Relaxed surfaces of MgAl (P4/mmm)

Miller indices refer to the conventional cell with roughly a = 3.0 Å, c = 4.2 Å. A slab's termination, or an adsorbate's site, needn't be the most stable one. Unless it was free, the lattice is the bulk crystal's, which may come from another functional.

A (101) slab (6 Al and 6 Mg atoms), relaxed in r2SCAN:
12
Lattice="2.9793 0 0 0 5.1894 0 0 0 26.517" pbc="T T F"
Mg 0 3.485 7.085
Al 1.49 0.866 7.257
Mg 0 1.82 9.638
Al 1.49 4.406 9.576
Mg 0 0.029 12.027
Al 1.49 2.632 12.085
Al 1.49 0.963 14.432
Mg 0 3.566 14.49
Mg 0 1.775 16.879
Al 1.49 4.379 16.941
Al 1.49 2.729 19.26
Mg 0 0.11 19.432

A (100) slab (10 Al and 10 Mg atoms), relaxed in r2SCAN:
20
Lattice="2.9793 0 0 0 8.4979 0 0 0 29.2166" pbc="T T F"
Al 1.49 6.373 7.45
Mg 0 0.072 8.617
Mg 0 4.177 8.617
Al 1.49 2.124 10.158
Al 1.49 6.373 10.21
Mg 0 0.001 11.641
Mg 0 4.248 11.641
Al 1.49 2.124 13.098
Al 1.49 6.373 13.148
Mg 0 0 14.608
Mg 0 4.249 14.608
Al 1.49 2.124 16.068
Al 1.49 6.373 16.119
Mg 0 4.25 17.575
Mg 0 8.497 17.575
Al 1.49 2.124 19.007
Al 1.49 6.373 19.059
Mg 0 4.321 20.6
Mg 0 8.426 20.6
Al 1.49 2.124 21.767

A (110) slab (8 Al and 8 Mg atoms), relaxed in r2SCAN:
16
Lattice="4.2134 0 0 0 4.249 0 0 0 29.0669" pbc="T T F"
Mg 2.107 0 6.967
Al 0 2.124 7.27
Mg 0 0 9.23
Al 2.107 2.124 9.197
Mg 2.107 0 11.357
Al 0 2.124 11.37
Mg 0 0 13.474
Al 2.107 2.124 13.484
Mg 2.107 0 15.593
Al 0 2.124 15.583
Mg 0 0 17.71
Al 2.107 2.124 17.697
Mg 2.107 0 19.837
Al 0 2.124 19.87
Al 2.107 2.124 21.797
Mg 0 0 22.099

A (201) slab (22 Al and 22 Mg atoms), relaxed in r2SCAN:
44
Lattice="2.9793 0 0 0 18.0101 0 0 0 29.7834" pbc="T T F"
Mg 0 17.88 7.206
Al 1.49 6.25 8.025
Al 1.49 15.422 8.052
Mg 0 3.822 8.463
Mg 0 12.946 8.536
Al 1.49 1.408 9.294
Al 1.49 10.551 9.408
Mg 0 8.05 9.773
Mg 0 16.966 10.07
Al 1.49 5.478 10.664
Al 1.49 14.474 10.752
Mg 0 2.996 11.363
Mg 0 12.037 11.456
Al 1.49 0.514 12.113
Al 1.49 9.539 12.077
Mg 0 7.064 12.712
Mg 0 16.019 12.835
Al 1.49 4.555 13.441
Al 1.49 13.524 13.538
Mg 0 2.061 14.169
Mg 0 11.023 14.246
Al 1.49 8.546 14.892
Al 1.49 17.551 14.892
Mg 0 6.068 15.537
Mg 0 15.03 15.615
Al 1.49 3.567 16.245
Al 1.49 12.537 16.342
Mg 0 1.073 16.948
Mg 0 10.027 17.071
Al 1.49 7.552 17.706
Al 1.49 16.577 17.671
Mg 0 5.055 18.327
Mg 0 14.096 18.421
Al 1.49 2.617 19.031
Al 1.49 11.613 19.119
Mg 0 0.125 19.714
Mg 0 9.041 20.01
Al 1.49 6.541 20.376
Al 1.49 15.683 20.49
Mg 0 4.146 21.247
Mg 0 13.269 21.32
Al 1.49 1.669 21.732
Al 1.49 10.841 21.759
Mg 0 17.222 22.578
